Relaxed structures from a DFT study of B at the Σ7 (321)[-111] symmetric tilt grain boundary in fcc Rh

They can include metastable forms and reference structures, such as a clean host or a free molecule. Learned potentials proposed many of the starting structures, and made any amorphous part.

A periodic cell (1 B and 143 Rh atoms), relaxed in r2SCAN with the first 24 atoms held:
144
Lattice="8.7772 -4.1051 0 2.1943 8.2103 0 0 0 24.8754" pbc="T T T"
Rh 4.859 -0.434 0.525
Rh 2.664 3.671 0.525
Rh 9.247 3.671 0.525
Rh 2.851 1.184 0.847
Rh 9.433 1.184 0.847
Rh 7.239 5.289 0.847
Rh 9.316 -1.677 1.377
Rh 7.122 2.428 1.377
Rh 4.928 6.534 1.377
Rh 0.515 -0.152 1.903
Rh 7.097 -0.152 1.903
Rh 4.903 3.953 1.903
Rh 3.806 -0.152 22.973
Rh 1.611 3.953 22.973
Rh 8.194 3.953 22.973
Rh 6.025 -1.676 23.498
Rh 3.831 2.429 23.498
Rh 10.413 2.429 23.498
Rh 8.336 -2.921 24.029
Rh 6.142 1.184 24.029
Rh 3.947 5.289 24.029
Rh 1.568 -0.434 24.351
Rh 8.15 -0.434 24.351
Rh 5.956 3.671 24.351
Rh 7.14 -2.774 2.431
Rh 4.945 1.333 2.429
Rh 2.751 5.436 2.432
Rh 9.323 2.771 2.949
Rh 4.933 -1.329 2.952
Rh 2.739 2.775 2.955
Rh 2.737 0.142 3.415
Rh 9.32 0.138 3.415
Rh 7.124 4.246 3.409
Rh 0.56 1.614 3.948
Rh 7.139 1.613 3.94
Rh 4.944 5.719 3.943
Rh 7.144 -1.023 4.449
Rh 4.948 3.08 4.451
Rh 2.754 7.183 4.451
Rh 4.95 0.437 4.974
Rh 2.756 4.538 4.98
Rh 9.339 4.543 4.956
Rh 4.951 -2.211 5.472
Rh 2.758 1.899 5.488
Rh 9.342 1.891 5.475
Rh 2.749 -0.741 5.961
Rh 9.334 -0.745 5.972
Rh 7.14 3.364 5.956
Rh 0.57 0.73 6.502
Rh 7.152 0.741 6.497
Rh 4.955 4.847 6.503
Rh 7.142 -1.898 6.979
Rh 4.955 2.21 6.986
Rh 2.752 6.312 6.991
Rh 4.946 -0.439 7.482
Rh 2.755 3.67 7.503
Rh 9.343 3.675 7.455
Rh 2.762 1.02 8.022
Rh 9.349 1.029 8.01
Rh 7.148 5.127 8.005
Rh 9.343 -1.627 8.525
Rh 7.162 2.498 8.514
Rh 4.951 6.596 8.517
Rh 7.159 -0.146 9.03
Rh 4.963 3.959 9.047
Rh 0.598 -0.144 9.067
Rh 7.165 -2.793 9.49
Rh 4.967 1.324 9.503
Rh 2.782 5.437 9.534
Rh 4.944 -1.334 10.023
Rh 2.753 2.762 10.044
Rh 9.372 2.784 10.05
Rh 2.786 0.144 10.603
Rh 9.371 0.152 10.575
Rh 7.17 4.269 10.556
Rh 4.941 5.768 11.048
Rh 0.612 1.615 11.107
Rh 7.144 1.669 11.055
Rh 7.039 -1.185 11.569
Rh 4.83 2.892 11.61
Rh 2.784 7.166 11.84
Rh 5.042 0.42 11.935
Rh 9.423 4.58 11.924
B 9.617 1.919 11.953
Rh 2.82 4.507 11.965
Rh 8.3 0.39 12.983
Rh 6.081 4.547 12.958
Rh 3.593 -1.143 13.214
Rh 1.479 2.69 13.17
Rh 8.11 2.945 13.288
Rh 5.992 -2.396 13.782
Rh 3.779 1.634 13.789
Rh 1.661 5.762 13.89
Rh 6.046 0.155 14.341
Rh 3.846 4.248 14.338
Rh 10.448 4.273 14.301
Rh 5.979 2.76 14.83
Rh 3.797 6.929 14.811
Rh 8.224 -1.355 14.86
Rh 1.631 1.308 15.323
Rh 8.204 1.317 15.401
Rh 6.003 5.464 15.352
Rh 3.814 -0.135 15.82
Rh 1.63 3.948 15.833
Rh 8.197 3.963 15.82
Rh 3.804 2.487 16.346
Rh 6.011 -1.615 16.352
Rh 10.384 2.51 16.379
Rh 8.201 -3.09 16.869
Rh 6.006 1.026 16.871
Rh 3.808 5.145 16.852
Rh 1.62 -0.436 17.381
Rh 8.206 -0.445 17.396
Rh 6.015 3.68 17.372
Rh 1.621 2.202 17.882
Rh 8.202 2.216 17.902
Rh 6.01 6.323 17.886
Rh 3.823 0.744 18.38
Rh 1.63 4.849 18.38
Rh 8.212 4.849 18.38
Rh 6.009 -0.741 18.913
Rh 3.818 3.376 18.892
Rh 10.402 3.369 18.926
Rh 8.214 -2.214 19.403
Rh 6.018 1.901 19.395
Rh 3.828 6.002 19.399
Rh 1.634 0.433 19.905
Rh 8.213 0.436 19.902
Rh 6.023 4.541 19.897
Rh 3.828 -1.024 20.426
Rh 1.635 3.075 20.412
Rh 8.217 3.081 20.432
Rh 6.02 -2.49 20.936
Rh 3.828 1.618 20.928
Rh 1.632 5.714 20.931
Rh 6.012 0.143 21.459
Rh 3.818 4.245 21.454
Rh 10.402 4.246 21.466
Rh 8.215 -1.329 21.924
Rh 6.016 2.776 21.925
Rh 3.823 6.878 21.926
Rh 1.645 1.332 22.444
Rh 8.227 1.33 22.446
Rh 6.032 5.435 22.442

A periodic cell (1 B and 143 Rh atoms), relaxed in r2SCAN with the first 24 atoms held:
144
Lattice="8.7772 -4.1051 0 2.1943 8.2103 0 0 0 24.8754" pbc="T T T"
Rh 4.859 -0.434 0.525
Rh 2.664 3.671 0.525
Rh 9.247 3.671 0.525
Rh 2.851 1.184 0.847
Rh 9.433 1.184 0.847
Rh 7.239 5.289 0.847
Rh 9.316 -1.677 1.377
Rh 7.122 2.428 1.377
Rh 4.928 6.534 1.377
Rh 0.515 -0.152 1.903
Rh 7.097 -0.152 1.903
Rh 4.903 3.953 1.903
Rh 3.806 -0.152 22.973
Rh 1.611 3.953 22.973
Rh 8.194 3.953 22.973
Rh 6.025 -1.676 23.498
Rh 3.831 2.429 23.498
Rh 10.413 2.429 23.498
Rh 8.336 -2.921 24.029
Rh 6.142 1.184 24.029
Rh 3.947 5.289 24.029
Rh 1.568 -0.434 24.351
Rh 8.15 -0.434 24.351
Rh 5.956 3.671 24.351
Rh 7.132 -2.773 2.424
Rh 4.939 1.334 2.422
Rh 2.744 5.439 2.426
Rh 4.922 -1.329 2.948
Rh 2.728 2.776 2.945
Rh 9.312 2.775 2.946
Rh 2.727 0.149 3.418
Rh 9.309 0.143 3.412
Rh 7.114 4.248 3.411
Rh 0.541 1.614 3.934
Rh 7.121 1.616 3.933
Rh 4.93 5.723 3.939
Rh 7.126 -1.028 4.439
Rh 4.926 3.083 4.443
Rh 2.737 7.183 4.452
Rh 4.942 0.438 4.97
Rh 2.732 4.539 4.97
Rh 9.322 4.54 4.97
Rh 4.931 -2.21 5.472
Rh 2.733 1.894 5.469
Rh 9.319 1.893 5.468
Rh 2.727 -0.739 5.96
Rh 9.31 -0.736 5.951
Rh 7.112 3.363 5.951
Rh 0.545 0.742 6.496
Rh 7.128 0.743 6.484
Rh 4.918 4.842 6.491
Rh 7.122 -1.893 6.972
Rh 4.916 2.214 6.972
Rh 2.714 6.291 6.992
Rh 4.926 -0.424 7.473
Rh 2.719 3.691 7.498
Rh 9.307 3.658 7.476
Rh 2.728 1.036 7.986
Rh 9.322 1.04 8.02
Rh 7.11 5.132 7.998
Rh 9.317 -1.577 8.504
Rh 7.105 2.497 8.505
Rh 4.899 6.563 8.492
Rh 0.508 -0.164 9.025
Rh 7.132 -0.129 9.026
Rh 4.892 3.967 9.028
Rh 7.134 -2.765 9.49
Rh 4.927 1.339 9.488
B 3.425 6.337 9.944
Rh 4.947 -1.315 9.993
Rh 2.708 2.804 9.989
Rh 9.295 2.764 9.998
Rh 2.762 0.185 10.532
Rh 9.369 0.178 10.507
Rh 7.149 4.263 10.534
Rh 0.546 1.71 11.086
Rh 7.129 1.684 11.068
Rh 5.043 5.801 11.087
Rh 7.007 -1.169 11.593
Rh 4.807 2.936 11.586
Rh 2.573 7.061 11.635
Rh 2.824 4.585 11.773
Rh 4.998 0.442 11.905
Rh 9.376 4.557 11.903
Rh 8.332 0.428 12.944
Rh 1.752 0.459 12.959
Rh 6.151 4.506 12.985
Rh 3.758 -1.191 13.299
Rh 8.147 2.908 13.289
Rh 1.603 2.967 13.279
Rh 6.06 -2.432 13.827
Rh 3.87 1.672 13.826
Rh 1.687 5.746 13.787
Rh 6.084 0.146 14.324
Rh 10.469 4.25 14.322
Rh 3.88 4.259 14.296
Rh 8.253 -1.34 14.846
Rh 3.853 6.881 14.85
Rh 6.049 2.756 14.873
Rh 1.668 1.329 15.38
Rh 8.258 1.315 15.378
Rh 6.056 5.428 15.387
Rh 3.867 -0.145 15.848
Rh 1.677 3.956 15.846
Rh 8.258 3.957 15.844
Rh 6.055 -1.616 16.37
Rh 3.857 2.49 16.372
Rh 10.44 2.485 16.358
Rh 8.243 -3.085 16.871
Rh 6.047 1.018 16.875
Rh 3.852 5.125 16.865
Rh 1.655 -0.441 17.396
Rh 8.239 -0.442 17.399
Rh 6.043 3.664 17.403
Rh 1.654 2.205 17.903
Rh 8.238 2.204 17.898
Rh 6.043 6.311 17.902
Rh 3.856 0.737 18.386
Rh 1.662 4.842 18.381
Rh 8.245 4.841 18.384
Rh 6.04 -0.745 18.924
Rh 3.844 3.363 18.923
Rh 10.427 3.36 18.918
Rh 8.241 -2.215 19.406
Rh 6.047 1.89 19.406
Rh 3.852 5.997 19.402
Rh 1.657 0.432 19.906
Rh 8.24 0.431 19.907
Rh 6.045 4.537 19.909
Rh 3.849 -1.027 20.432
Rh 1.655 3.078 20.433
Rh 8.238 3.076 20.431
Rh 6.038 -2.495 20.939
Rh 3.845 1.612 20.939
Rh 1.651 5.716 20.937
Rh 6.027 0.139 21.466
Rh 3.832 4.245 21.465
Rh 10.415 4.243 21.464
Rh 8.223 -1.332 21.927
Rh 6.029 2.774 21.927
Rh 3.834 6.878 21.927
Rh 1.651 1.331 22.448
Rh 8.235 1.331 22.448
Rh 6.04 5.437 22.449

A slab (143 Rh atoms, net moment 10.9 μB), relaxed in r2SCAN with the first 24 atoms held:
143
Lattice="8.7772 -4.1051 0 2.1943 8.2103 0 0 0 36.84" pbc="T T F"
Rh 3.808 -0.15 16.514
Rh 1.613 3.955 16.514
Rh 8.196 3.955 16.514
Rh 6.025 -1.67 17.04
Rh 3.83 2.435 17.04
Rh 10.413 2.435 17.04
Rh 8.342 -2.913 17.57
Rh 6.148 1.192 17.57
Rh 3.953 5.297 17.57
Rh 1.57 -0.427 17.892
Rh 8.153 -0.427 17.892
Rh 5.959 3.679 17.892
Rh 4.862 -0.427 18.943
Rh 2.667 3.679 18.943
Rh 9.25 3.679 18.943
Rh 2.856 1.192 19.265
Rh 9.439 1.192 19.265
Rh 7.245 5.297 19.265
Rh 9.316 -1.67 19.795
Rh 7.122 2.435 19.795
Rh 4.927 6.54 19.795
Rh 0.516 -0.15 20.321
Rh 7.099 -0.15 20.321
Rh 4.905 3.955 20.321
Rh 1.696 0.467 6.492
Rh 8.279 0.467 6.492
Rh 6.085 4.572 6.492
Rh 3.846 -1.025 6.951
Rh 1.652 3.08 6.951
Rh 8.235 3.08 6.951
Rh 6.037 -2.503 7.415
Rh 3.843 1.602 7.415
Rh 1.649 5.707 7.415
Rh 6.042 0.14 7.869
Rh 3.848 4.245 7.869
Rh 10.431 4.245 7.869
Rh 8.214 -1.349 8.345
Rh 6.02 2.756 8.345
Rh 3.825 6.862 8.345
Rh 1.636 1.313 8.911
Rh 8.218 1.313 8.911
Rh 6.024 5.418 8.911
Rh 3.849 -0.137 9.418
Rh 1.655 3.968 9.418
Rh 8.238 3.968 9.418
Rh 6.047 -1.598 9.922
Rh 3.853 2.507 9.922
Rh 10.436 2.507 9.922
Rh 8.237 -3.061 10.416
Rh 6.043 1.044 10.416
Rh 3.849 5.149 10.416
Rh 1.642 -0.428 10.938
Rh 8.225 -0.428 10.939
Rh 6.031 3.677 10.938
Rh 1.642 2.211 11.424
Rh 8.225 2.211 11.424
Rh 6.03 6.316 11.424
Rh 3.842 0.739 11.919
Rh 1.648 4.844 11.919
Rh 8.231 4.844 11.919
Rh 6.029 -0.746 12.454
Rh 3.834 3.359 12.453
Rh 10.417 3.359 12.454
Rh 8.234 -2.212 12.944
Rh 6.04 1.893 12.944
Rh 3.846 5.998 12.944
Rh 1.652 0.436 13.453
Rh 8.234 0.436 13.453
Rh 6.04 4.541 13.453
Rh 3.846 -1.023 13.973
Rh 1.652 3.082 13.973
Rh 8.234 3.082 13.973
Rh 6.037 -2.489 14.482
Rh 3.843 1.617 14.482
Rh 1.649 5.721 14.482
Rh 6.024 0.14 15.004
Rh 3.829 4.246 15.004
Rh 10.412 4.246 15.004
Rh 8.221 -1.332 15.466
Rh 6.027 2.772 15.466
Rh 3.832 6.878 15.466
Rh 1.653 1.333 15.987
Rh 8.236 1.333 15.987
Rh 6.041 5.438 15.987
Rh 7.138 -2.772 20.847
Rh 4.944 1.333 20.848
Rh 2.75 5.438 20.848
Rh 4.928 -1.331 21.369
Rh 2.736 2.774 21.369
Rh 9.32 2.774 21.367
Rh 2.732 0.142 21.833
Rh 9.316 0.141 21.829
Rh 7.119 4.247 21.83
Rh 0.553 1.617 22.347
Rh 7.134 1.618 22.35
Rh 4.94 5.726 22.355
Rh 7.137 -1.023 22.858
Rh 4.942 3.084 22.863
Rh 2.749 7.183 22.874
Rh 4.943 0.437 23.381
Rh 2.748 4.538 23.386
Rh 9.331 4.54 23.379
Rh 4.941 -2.212 23.89
Rh 2.748 1.894 23.891
Rh 9.327 1.888 23.889
Rh 2.738 -0.737 24.398
Rh 9.322 -0.744 24.379
Rh 7.124 3.36 24.379
Rh 0.55 0.742 24.918
Rh 7.131 0.74 24.909
Rh 4.938 4.848 24.913
Rh 7.129 -1.897 25.401
Rh 4.933 2.216 25.412
Rh 2.739 6.317 25.407
Rh 4.942 -0.424 25.899
Rh 2.742 3.685 25.905
Rh 9.323 3.674 25.887
Rh 2.751 1.04 26.418
Rh 9.339 1.045 26.421
Rh 7.139 5.148 26.415
Rh 9.34 -1.592 26.899
Rh 7.149 2.507 26.91
Rh 4.943 6.608 26.923
Rh 0.561 -0.146 27.413
Rh 7.122 -0.148 27.407
Rh 4.936 3.977 27.422
Rh 7.124 -2.799 27.914
Rh 4.922 1.316 27.919
Rh 2.728 5.394 27.997
Rh 4.92 -1.351 28.48
Rh 2.741 2.794 28.478
Rh 9.326 2.754 28.476
Rh 9.317 0.124 28.911
Rh 2.758 0.15 28.975
Rh 7.144 4.251 28.966
Rh 0.561 1.625 29.397
Rh 7.142 1.599 29.414
Rh 4.92 5.694 29.401
Rh 4.995 3.065 29.849
Rh 2.775 7.24 29.845
Rh 7.134 -1.029 29.874
Rh 4.993 0.465 30.331
Rh 9.383 4.582 30.332

A slab (1 B and 143 Rh atoms, net moment 10.9 μB), relaxed in r2SCAN with the first 24 atoms held:
144
Lattice="8.7772 -4.1051 0 2.1943 8.2103 0 0 0 36.84" pbc="T T F"
Rh 3.808 -0.15 16.514
Rh 1.614 3.955 16.514
Rh 8.196 3.955 16.514
Rh 6.025 -1.67 17.04
Rh 3.83 2.435 17.04
Rh 10.413 2.435 17.04
Rh 8.342 -2.913 17.57
Rh 6.148 1.192 17.57
Rh 3.953 5.297 17.57
Rh 1.571 -0.426 17.893
Rh 8.153 -0.427 17.893
Rh 5.959 3.678 17.893
Rh 4.862 -0.426 18.942
Rh 2.667 3.678 18.942
Rh 9.25 3.678 18.942
Rh 2.856 1.192 19.265
Rh 9.439 1.192 19.265
Rh 7.245 5.297 19.265
Rh 9.316 -1.67 19.795
Rh 7.122 2.435 19.795
Rh 4.927 6.54 19.795
Rh 0.517 -0.15 20.321
Rh 7.099 -0.15 20.321
Rh 4.905 3.955 20.321
Rh 1.697 0.467 6.492
Rh 8.28 0.466 6.492
Rh 6.085 4.572 6.492
Rh 3.847 -1.026 6.951
Rh 1.652 3.079 6.951
Rh 8.235 3.08 6.951
Rh 6.038 -2.503 7.415
Rh 3.844 1.602 7.415
Rh 1.649 5.707 7.415
Rh 6.043 0.14 7.868
Rh 3.848 4.245 7.868
Rh 10.431 4.245 7.868
Rh 8.214 -1.349 8.345
Rh 6.02 2.756 8.345
Rh 3.826 6.862 8.345
Rh 1.636 1.313 8.911
Rh 8.219 1.313 8.911
Rh 6.025 5.418 8.911
Rh 3.849 -0.137 9.418
Rh 1.655 3.968 9.418
Rh 8.238 3.968 9.418
Rh 6.048 -1.598 9.922
Rh 3.853 2.507 9.922
Rh 10.436 2.507 9.922
Rh 8.238 -3.061 10.416
Rh 6.044 1.044 10.416
Rh 3.849 5.149 10.416
Rh 1.642 -0.428 10.938
Rh 8.225 -0.428 10.938
Rh 6.031 3.677 10.938
Rh 1.642 2.211 11.424
Rh 8.225 2.211 11.424
Rh 6.031 6.316 11.424
Rh 3.842 0.738 11.919
Rh 1.648 4.844 11.919
Rh 8.231 4.843 11.919
Rh 6.029 -0.746 12.453
Rh 3.835 3.359 12.453
Rh 10.418 3.359 12.454
Rh 8.235 -2.213 12.944
Rh 6.04 1.893 12.944
Rh 3.846 5.998 12.944
Rh 1.652 0.436 13.453
Rh 8.235 0.436 13.453
Rh 6.04 4.541 13.453
Rh 3.846 -1.023 13.973
Rh 1.652 3.082 13.972
Rh 8.235 3.082 13.973
Rh 6.037 -2.489 14.482
Rh 3.843 1.616 14.482
Rh 1.649 5.722 14.482
Rh 6.024 0.14 15.004
Rh 3.83 4.245 15.003
Rh 10.412 4.246 15.004
Rh 8.221 -1.332 15.466
Rh 6.027 2.772 15.466
Rh 3.832 6.878 15.466
Rh 1.653 1.333 15.987
Rh 8.236 1.333 15.987
Rh 6.041 5.438 15.987
Rh 7.138 -2.771 20.848
Rh 4.943 1.334 20.849
Rh 2.751 5.436 20.848
Rh 4.928 -1.33 21.369
Rh 2.736 2.774 21.369
Rh 9.317 2.775 21.366
Rh 2.733 0.143 21.834
Rh 9.314 0.141 21.829
Rh 7.118 4.248 21.831
Rh 0.552 1.619 22.349
Rh 7.133 1.619 22.35
Rh 4.941 5.725 22.361
Rh 7.135 -1.021 22.861
Rh 4.942 3.085 22.864
Rh 2.746 7.188 22.86
Rh 4.941 0.441 23.384
Rh 2.745 4.542 23.383
Rh 9.329 4.542 23.378
Rh 4.939 -2.211 23.891
Rh 2.747 1.897 23.892
Rh 9.323 1.893 23.888
Rh 2.738 -0.744 24.388
Rh 9.317 -0.742 24.379
Rh 7.121 3.361 24.382
Rh 0.548 0.743 24.916
Rh 7.13 0.745 24.908
Rh 4.933 4.845 24.928
Rh 7.128 -1.899 25.401
Rh 4.929 2.218 25.427
Rh 2.744 6.323 25.384
Rh 4.946 -0.423 25.898
Rh 2.735 3.682 25.893
Rh 9.323 3.674 25.888
Rh 2.758 1.034 26.404
Rh 9.334 1.048 26.421
Rh 7.133 5.147 26.423
Rh 9.343 -1.594 26.902
Rh 7.143 2.514 26.922
Rh 4.951 6.614 26.924
Rh 0.561 -0.147 27.415
Rh 7.135 -0.147 27.4
Rh 4.943 3.973 27.442
Rh 7.12 -2.802 27.913
Rh 4.929 1.309 27.932
Rh 2.681 5.454 27.958
Rh 4.941 -1.346 28.455
Rh 2.693 2.743 28.516
Rh 9.31 2.768 28.495
Rh 9.293 0.116 28.931
Rh 2.751 0.141 28.969
Rh 7.145 4.253 28.98
Rh 0.528 1.615 29.416
Rh 7.169 1.574 29.404
B 3.57 4.331 29.413
Rh 4.97 5.777 29.508
Rh 7.122 -1.037 29.883
Rh 2.746 7.274 29.88
Rh 5.023 3.014 29.96
Rh 4.999 0.437 30.337
Rh 9.349 4.594 30.352

A slab (1 B and 143 Rh atoms, net moment 11 μB), relaxed in r2SCAN with the first 24 atoms held:
144
Lattice="8.7772 -4.1051 0 2.1943 8.2103 0 0 0 36.84" pbc="T T F"
Rh 3.808 -0.15 16.514
Rh 1.614 3.955 16.514
Rh 8.196 3.955 16.514
Rh 6.025 -1.67 17.04
Rh 3.83 2.435 17.04
Rh 10.413 2.435 17.04
Rh 8.342 -2.913 17.57
Rh 6.148 1.192 17.57
Rh 3.953 5.297 17.57
Rh 1.571 -0.426 17.893
Rh 8.153 -0.427 17.893
Rh 5.959 3.678 17.893
Rh 4.862 -0.426 18.942
Rh 2.667 3.678 18.942
Rh 9.25 3.678 18.942
Rh 2.856 1.192 19.265
Rh 9.439 1.192 19.265
Rh 7.245 5.297 19.265
Rh 9.316 -1.67 19.795
Rh 7.122 2.435 19.795
Rh 4.927 6.54 19.795
Rh 0.517 -0.15 20.321
Rh 7.099 -0.15 20.321
Rh 4.905 3.955 20.321
Rh 1.697 0.467 6.493
Rh 8.28 0.466 6.493
Rh 6.086 4.572 6.493
Rh 3.847 -1.025 6.952
Rh 1.653 3.079 6.952
Rh 8.236 3.08 6.952
Rh 6.038 -2.503 7.415
Rh 3.844 1.602 7.415
Rh 1.649 5.707 7.415
Rh 6.043 0.14 7.869
Rh 3.848 4.245 7.869
Rh 10.431 4.245 7.869
Rh 8.214 -1.349 8.346
Rh 6.02 2.756 8.346
Rh 3.826 6.862 8.345
Rh 1.636 1.313 8.911
Rh 8.219 1.313 8.911
Rh 6.025 5.418 8.911
Rh 3.85 -0.137 9.419
Rh 1.655 3.968 9.419
Rh 8.238 3.968 9.419
Rh 6.048 -1.598 9.922
Rh 3.854 2.507 9.922
Rh 10.436 2.507 9.922
Rh 8.238 -3.061 10.417
Rh 6.044 1.044 10.417
Rh 3.849 5.149 10.417
Rh 1.643 -0.428 10.939
Rh 8.225 -0.428 10.939
Rh 6.031 3.677 10.939
Rh 1.642 2.211 11.424
Rh 8.225 2.211 11.425
Rh 6.031 6.316 11.424
Rh 3.842 0.738 11.92
Rh 1.648 4.844 11.92
Rh 8.231 4.843 11.92
Rh 6.029 -0.746 12.454
Rh 3.835 3.359 12.454
Rh 10.418 3.359 12.454
Rh 8.235 -2.213 12.944
Rh 6.04 1.893 12.944
Rh 3.846 5.998 12.945
Rh 1.652 0.436 13.453
Rh 8.235 0.436 13.453
Rh 6.041 4.541 13.453
Rh 3.847 -1.023 13.973
Rh 1.652 3.082 13.973
Rh 8.235 3.082 13.973
Rh 6.037 -2.489 14.482
Rh 3.843 1.617 14.482
Rh 1.649 5.722 14.482
Rh 6.024 0.14 15.004
Rh 3.83 4.246 15.004
Rh 10.412 4.246 15.004
Rh 8.221 -1.332 15.466
Rh 6.027 2.773 15.466
Rh 3.832 6.878 15.466
Rh 1.653 1.333 15.987
Rh 8.236 1.333 15.987
Rh 6.041 5.438 15.987
Rh 7.138 -2.771 20.847
Rh 2.75 5.438 20.848
Rh 4.944 1.333 20.85
Rh 4.928 -1.33 21.369
Rh 2.737 2.772 21.37
Rh 9.32 2.776 21.367
Rh 2.732 0.142 21.833
Rh 9.315 0.142 21.829
Rh 7.119 4.247 21.83
Rh 0.552 1.616 22.349
Rh 7.134 1.619 22.351
Rh 4.943 5.728 22.357
Rh 7.138 -1.022 22.859
Rh 4.942 3.082 22.87
Rh 2.748 7.185 22.873
Rh 4.944 0.437 23.384
Rh 2.746 4.544 23.375
Rh 9.329 4.542 23.38
Rh 4.941 -2.208 23.891
Rh 2.747 1.897 23.89
Rh 9.326 1.89 23.888
Rh 2.739 -0.737 24.397
Rh 9.32 -0.741 24.379
Rh 7.123 3.358 24.381
Rh 0.546 0.744 24.919
Rh 7.13 0.741 24.911
Rh 4.939 4.84 24.907
Rh 7.127 -1.891 25.399
Rh 4.927 2.213 25.429
Rh 2.739 6.318 25.402
Rh 4.941 -0.421 25.915
Rh 2.748 3.685 25.889
Rh 9.322 3.673 25.886
Rh 2.746 1.037 26.409
Rh 9.342 1.046 26.418
Rh 7.141 5.148 26.412
Rh 9.341 -1.591 26.903
Rh 7.141 2.507 26.923
Rh 4.953 6.605 26.908
Rh 0.565 -0.146 27.417
Rh 7.122 -0.138 27.416
Rh 4.943 3.982 27.434
Rh 7.142 -2.795 27.904
Rh 4.93 1.313 27.936
Rh 2.735 5.411 27.98
Rh 4.932 -1.355 28.488
Rh 9.319 2.758 28.469
Rh 2.691 2.855 28.486
Rh 9.302 0.147 28.919
Rh 7.171 4.257 28.941
Rh 2.702 0.09 29.012
Rh 0.538 1.613 29.422
Rh 7.143 1.605 29.434
Rh 4.936 5.696 29.401
Rh 7.173 -1.047 29.864
B 3.589 1.696 29.882
Rh 5.007 3.147 29.94
Rh 2.725 7.212 29.866
Rh 9.352 4.577 30.339
Rh 5.045 0.395 30.432

A slab (1 B and 144 Rh atoms, net moment 12.1 μB), relaxed in r2SCAN with the first 24 atoms held:
145
Lattice="8.7772 -4.1051 0 2.1943 8.2103 0 0 0 36.84" pbc="T T F"
Rh 3.808 -0.15 16.514
Rh 1.614 3.955 16.514
Rh 8.196 3.955 16.514
Rh 6.025 -1.67 17.04
Rh 3.83 2.435 17.04
Rh 10.413 2.435 17.04
Rh 8.342 -2.913 17.57
Rh 6.148 1.192 17.57
Rh 3.953 5.297 17.57
Rh 1.571 -0.426 17.893
Rh 8.153 -0.427 17.893
Rh 5.959 3.678 17.893
Rh 4.862 -0.426 18.942
Rh 2.667 3.678 18.942
Rh 9.25 3.678 18.942
Rh 2.856 1.192 19.265
Rh 9.439 1.192 19.265
Rh 7.245 5.297 19.265
Rh 9.316 -1.67 19.795
Rh 7.122 2.435 19.795
Rh 4.927 6.54 19.795
Rh 0.517 -0.15 20.321
Rh 7.099 -0.15 20.321
Rh 4.905 3.955 20.321
Rh 1.738 0.392 6.396
Rh 8.239 0.526 6.465
Rh 6.058 4.565 6.487
B 9.055 -2.41 6.921
Rh 8.191 3.064 6.929
Rh 1.683 3.155 6.854
Rh 3.892 -1.042 6.965
Rh 6.014 -2.513 7.394
Rh 3.843 1.602 7.394
Rh 1.649 5.704 7.415
Rh 10.377 4.2 7.824
Rh 6.035 0.166 7.851
Rh 3.864 4.252 7.888
Rh 3.836 6.857 8.339
Rh 8.166 -1.289 8.375
Rh 6.011 2.76 8.352
Rh 1.643 1.306 8.893
Rh 8.223 1.319 8.915
Rh 6.038 5.418 8.918
Rh 3.848 -0.129 9.408
Rh 1.661 3.974 9.41
Rh 8.241 3.97 9.415
Rh 6.042 -1.595 9.922
Rh 3.845 2.506 9.909
Rh 10.442 2.503 9.933
Rh 8.233 -3.065 10.422
Rh 6.044 1.045 10.418
Rh 3.85 5.148 10.417
Rh 1.639 -0.426 10.925
Rh 6.028 3.675 10.939
Rh 8.229 -0.423 10.958
Rh 1.636 2.207 11.406
Rh 8.224 2.212 11.427
Rh 6.028 6.321 11.425
Rh 3.84 0.74 11.917
Rh 1.647 4.837 11.927
Rh 8.226 4.846 11.919
Rh 6.025 -0.741 12.456
Rh 3.833 3.358 12.452
Rh 10.417 3.362 12.451
Rh 8.233 -2.209 12.945
Rh 6.038 1.895 12.945
Rh 3.843 6 12.942
Rh 1.652 0.436 13.449
Rh 8.232 0.441 13.465
Rh 6.038 4.543 13.452
Rh 3.846 -1.022 13.972
Rh 1.651 3.081 13.965
Rh 8.234 3.085 13.971
Rh 6.036 -2.489 14.481
Rh 3.842 1.617 14.481
Rh 1.649 5.723 14.481
Rh 6.023 0.141 15.005
Rh 3.829 4.246 15.003
Rh 10.412 4.246 15.003
Rh 8.222 -1.334 15.465
Rh 6.026 2.775 15.466
Rh 3.832 6.879 15.465
Rh 1.653 1.333 15.985
Rh 8.236 1.333 15.988
Rh 6.04 5.439 15.986
Rh 7.139 -2.773 20.848
Rh 4.944 1.333 20.848
Rh 2.75 5.438 20.848
Rh 4.929 -1.332 21.369
Rh 2.735 2.773 21.369
Rh 9.318 2.773 21.369
Rh 2.732 0.14 21.832
Rh 9.315 0.14 21.831
Rh 7.121 4.246 21.831
Rh 0.551 1.616 22.353
Rh 7.134 1.616 22.353
Rh 4.94 5.721 22.353
Rh 7.137 -1.023 22.863
Rh 4.943 3.082 22.863
Rh 2.749 7.187 22.863
Rh 4.943 0.436 23.382
Rh 2.748 4.541 23.382
Rh 9.332 4.541 23.382
Rh 4.942 -2.212 23.891
Rh 2.748 1.893 23.891
Rh 9.331 1.893 23.891
Rh 2.737 -0.746 24.382
Rh 9.32 -0.746 24.382
Rh 7.125 3.359 24.382
Rh 0.55 0.739 24.916
Rh 7.133 0.739 24.916
Rh 4.939 4.844 24.916
Rh 7.127 -1.894 25.411
Rh 4.933 2.211 25.411
Rh 2.739 6.316 25.412
Rh 4.933 -0.428 25.897
Rh 2.739 3.677 25.897
Rh 9.321 3.677 25.897
Rh 2.751 1.044 26.419
Rh 9.334 1.044 26.419
Rh 7.14 5.149 26.419
Rh 9.338 -1.598 26.914
Rh 7.144 2.508 26.914
Rh 4.95 6.613 26.914
Rh 0.557 -0.137 27.417
Rh 7.14 -0.137 27.417
Rh 4.946 3.968 27.417
Rh 7.121 -2.792 27.925
Rh 4.926 1.313 27.925
Rh 2.732 5.418 27.925
Rh 4.922 -1.349 28.49
Rh 2.727 2.757 28.491
Rh 9.31 2.757 28.491
Rh 2.75 0.14 28.967
Rh 9.333 0.14 28.967
Rh 7.139 4.245 28.967
Rh 0.551 1.603 29.421
Rh 7.134 1.603 29.421
Rh 4.939 5.708 29.421
Rh 7.137 -1.025 29.884
Rh 4.943 3.08 29.884
Rh 2.748 7.185 29.884
Rh 4.987 0.467 30.343
Rh 2.793 4.572 30.343
Rh 9.376 4.572 30.343
